Relaxed structures: Pnma PtGe(001) on Pnma Ir2Si(001)

3 cells of PtGe(001) on 3 of Ir2Si(001), with [1-10] along [1-10]; the film is strained by +1.9% and −3.9% in the plane and +1.7% along its normal. The learned potential PET-MAD placed the film on the substrate, for up to three pairs of terminations. DFT then relaxed up to 6 Å on each side of the interface, with the rest of the substrate held and the rest of the film rigid, and the same atoms of each slab alone.

The interface (24 Ge, 48 Ir, 24 Pt and 24 Si atoms), relaxed in r2SCAN+rVV10:
120
Lattice="3.9764 5.2647 0 -7.9528 5.2647 0 0 0 40.32" pbc="T T F"
Ir 0.998 1.65 6.875
Ir -2.979 6.914 6.875
Ir 0.998 6.914 6.875
Si -2.98 4.06 7.026
Si 0.996 4.06 7.026
Si -2.98 9.325 7.026
Ir -4.966 5.34 7.636
Ir -0.99 5.34 7.636
Ir 2.986 5.34 7.636
Ir -0.993 2.783 8.365
Ir -4.97 8.048 8.365
Ir -0.993 8.048 8.365
Si 0.993 1.564 9.212
Si -2.983 6.829 9.212
Si 0.993 6.829 9.212
Ir -2.981 4.396 9.444
Ir 0.995 4.396 9.444
Ir -2.981 9.66 9.444
Ir -0.994 0.846 10.485
Ir -4.97 6.11 10.485
Ir -0.994 6.11 10.485
Si -4.97 3.698 10.717
Si -0.993 3.698 10.717
Si -4.97 8.963 10.717
Ir -2.981 2.497 11.502
Ir 0.995 2.497 11.502
Ir -2.981 7.762 11.502
Ir -6.959 5.14 12.222
Ir -2.982 5.14 12.222
Ir 0.994 5.14 12.222
Si -0.994 1.083 12.983
Si -4.971 6.348 12.983
Si -0.994 6.348 12.983
Ir -4.971 3.479 13.191
Ir -0.994 3.479 13.191
Ir -4.971 8.743 13.191
Ir 0.994 1.786 14.32
Ir -2.982 7.051 14.32
Ir 0.994 7.051 14.32
Si -2.982 4.181 14.528
Si 0.994 4.181 14.528
Si -2.982 9.446 14.528
Ir -4.971 5.389 15.29
Ir -0.994 5.389 15.29
Ir 2.982 5.389 15.29
Ir -4.973 8.034 16.029
Ir -0.994 8.027 16.046
Ir -1.003 2.758 16.055
Si 0.982 1.529 16.784
Si -2.986 6.824 16.803
Si 1.005 6.83 16.814
Ir -2.993 4.41 17.032
Ir 0.992 4.426 16.992
Ir -2.977 9.681 17.018
Ir -1.003 0.801 18.147
Ir -0.983 6.109 18.079
Ir -4.971 6.155 18.108
Si -1.01 3.72 18.38
Si -4.96 3.759 18.401
Si -4.976 8.949 18.35
Ir 0.941 2.515 19.075
Ir -2.97 2.479 19.164
Ir -2.963 7.787 19.152
Ir 0.906 5.124 19.919
Ir -7.001 5.242 19.936
Ir -2.882 5.196 19.867
Si -0.901 6.568 20.416
Si -1.202 1.035 20.631
Si -4.856 6.259 20.557
Ir -4.938 3.574 20.84
Ir -5.028 8.653 20.804
Ir -1.049 3.385 20.891
Ge 0.921 2.195 21.697
Ge -3.096 9.297 22.149
Ge -2.28 5.485 22.253
Pt 2.136 5.157 22.754
Pt -3.106 3.264 22.855
Pt -4.412 6.896 23
Pt -0.449 4.068 23.527
Pt -1.712 7.619 23.515
Pt -7.03 5.968 23.694
Ge 0.479 6.379 24.04
Ge -4.778 4.708 24.103
Ge 1.851 3.092 24.241
Ge -2.135 3.596 25.216
Ge 3.09 5.445 25.19
Ge -3.406 7.193 25.292
Pt -1.072 5.904 25.928
Pt 0.207 2.425 25.993
Pt -2.372 9.433 25.972
Pt -3.716 5.087 26.583
Pt 1.517 6.839 26.634
Pt -5.077 8.634 26.637
Ge 0.56 4.53 27.287
Ge -6.047 6.293 27.262
Ge -0.747 8.026 27.27
Ge -0.797 2.122 28.378
Ge -2.122 5.632 28.378
Ge -3.448 9.142 28.378
Pt -3.084 3.357 29.063
Pt 2.218 5.112 29.063
Pt -4.409 6.867 29.063
Pt -0.43 4.232 29.669
Pt -7.057 5.987 29.669
Pt -1.755 7.741 29.669
Ge 1.814 2.998 30.37
Ge -4.814 4.753 30.37
Ge 0.488 6.508 30.37
Ge -2.016 3.71 31.534
Ge 3.286 5.465 31.534
Ge -3.342 7.22 31.534
Pt 0.209 2.49 32.234
Pt -1.117 6 32.234
Pt -2.442 9.51 32.234
Pt -3.797 5.065 32.622
Pt 1.505 6.82 32.622
Pt -5.122 8.575 32.622
Ge 0.618 4.59 33.47
Ge -6.009 6.345 33.47
Ge -0.707 8.1 33.47

The strained slab of Pnma PtGe(001) alone (24 Ge and 24 Pt atoms), relaxed in r2SCAN+rVV10:
48
Lattice="3.9764 5.2647 0 -7.9528 5.2647 0 0 0 25.6" pbc="T T F"
Ge -0.84 2.048 7.051
Ge -2.166 5.558 7.051
Ge -3.491 9.067 7.051
Pt -3.122 3.377 8.065
Pt 2.18 5.131 8.065
Pt -4.447 6.886 8.065
Pt -0.505 4.129 8.407
Pt -7.133 5.884 8.408
Pt -1.831 7.638 8.408
Ge 1.711 2.947 9.014
Ge -4.916 4.702 9.014
Ge 0.386 6.457 9.014
Ge -2.063 3.638 10.285
Ge 3.238 5.393 10.285
Ge -3.389 7.148 10.285
Pt 0.242 2.399 10.936
Pt -1.084 5.909 10.935
Pt -2.409 9.419 10.936
Pt -3.749 5.063 11.602
Pt 1.552 6.818 11.602
Pt -5.075 8.573 11.602
Ge 0.588 4.511 12.247
Ge -6.039 6.266 12.247
Ge -0.737 8.021 12.247
Ge -0.798 2.099 13.364
Ge -2.124 5.609 13.364
Ge -3.449 9.118 13.364
Pt -3.085 3.333 14.049
Pt 2.217 5.088 14.049
Pt -4.41 6.843 14.049
Pt -0.431 4.208 14.655
Pt -7.058 5.963 14.655
Pt -1.756 7.718 14.655
Ge 1.812 2.975 15.356
Ge -4.815 4.73 15.356
Ge 0.487 6.485 15.356
Ge -2.018 3.687 16.52
Ge 3.284 5.441 16.52
Ge -3.343 7.196 16.52
Pt 0.207 2.467 17.22
Pt -1.118 5.977 17.22
Pt -2.444 9.487 17.22
Pt -3.798 5.042 17.607
Pt 1.503 6.797 17.607
Pt -5.124 8.552 17.607
Ge 0.617 4.567 18.456
Ge -6.011 6.322 18.456
Ge -0.709 8.077 18.456
